Relaxed structures: CaYS2

The outermost plane of Ca on both faces of a (110) film of CaYS2 was replaced by Sr, Cd or Ba. The film has 16 atoms in its cell. They relaxed, at the in-plane lattice that an earlier step gave it.

A (110) film of CaYS2, about 11 Å thick ({100} on the underlying cubic axes), relaxed in PBEsol (VASP):
16
Lattice="5.5274 0 0 0 5.5172 0 0 0 21.2843" pbc="T T F"
S 0 0 6.413
S 2.764 2.759 6.433
Ca 0 2.759 6.548
Y 2.764 0 6.71
Ca 0 0 9.258
S 2.764 0 9.287
S 0 2.759 9.258
Y 2.764 2.759 9.294
S 0 0 12.026
Y 2.764 0 11.99
Ca 0 2.759 12.026
S 2.764 2.759 11.997
Y 2.764 2.759 14.575
Ca 0 0 14.736
S 2.764 0 14.851
S 0 2.759 14.872

A (110) film of CaYS2, about 11 Å thick ({100} on the underlying cubic axes), with Sr for the outermost Ca, relaxed in PBEsol (VASP):
16
Lattice="5.5274 0 0 0 5.5172 0 0 0 21.4599" pbc="T T F"
S 0 0 6.504
Sr 0 2.759 6.451
S 2.764 2.759 6.518
Y 2.764 0 6.805
S 0 2.759 9.338
Ca 0 0 9.351
S 2.764 0 9.38
Y 2.764 2.759 9.38
S 0 0 12.122
Y 2.764 0 12.08
Ca 0 2.759 12.109
S 2.764 2.759 12.08
Y 2.764 2.759 14.655
S 2.764 0 14.942
Sr 0 0 15.009
S 0 2.759 14.956

A (110) film of CaYS2, about 11 Å thick ({100} on the underlying cubic axes), with Cd for the outermost Ca, relaxed in PBEsol (VASP):
16
Lattice="5.5274 0 0 0 5.5172 0 0 0 21.4599" pbc="T T F"
S 0 0 6.448
Cd 0 2.759 6.608
S 2.764 2.759 6.564
Y 2.764 0 6.728
Ca 0 0 9.293
S 2.764 0 9.342
S 0 2.759 9.382
Y 2.764 2.759 9.378
S 0 0 12.078
Y 2.764 0 12.082
S 2.764 2.759 12.118
Ca 0 2.759 12.167
Y 2.764 2.759 14.732
Cd 0 0 14.852
S 2.764 0 14.896
S 0 2.759 15.012

A (110) film of CaYS2, about 11 Å thick ({100} on the underlying cubic axes), with Ba for the outermost Ca, relaxed in PBEsol (VASP):
16
Lattice="5.5274 0 0 0 5.5172 0 0 0 21.4599" pbc="T T F"
Ba 0 2.759 5.552
S 0 0 6.568
S 2.764 2.759 6.577
Y 2.764 0 6.809
S 0 2.759 9.278
Ca 0 0 9.372
S 2.764 0 9.391
Y 2.764 2.759 9.358
Y 2.764 0 12.102
Ca 0 2.759 12.088
S 2.764 2.759 12.068
S 0 0 12.182
Y 2.764 2.759 14.651
S 2.764 0 14.882
S 0 2.759 14.891
Ba 0 0 15.907
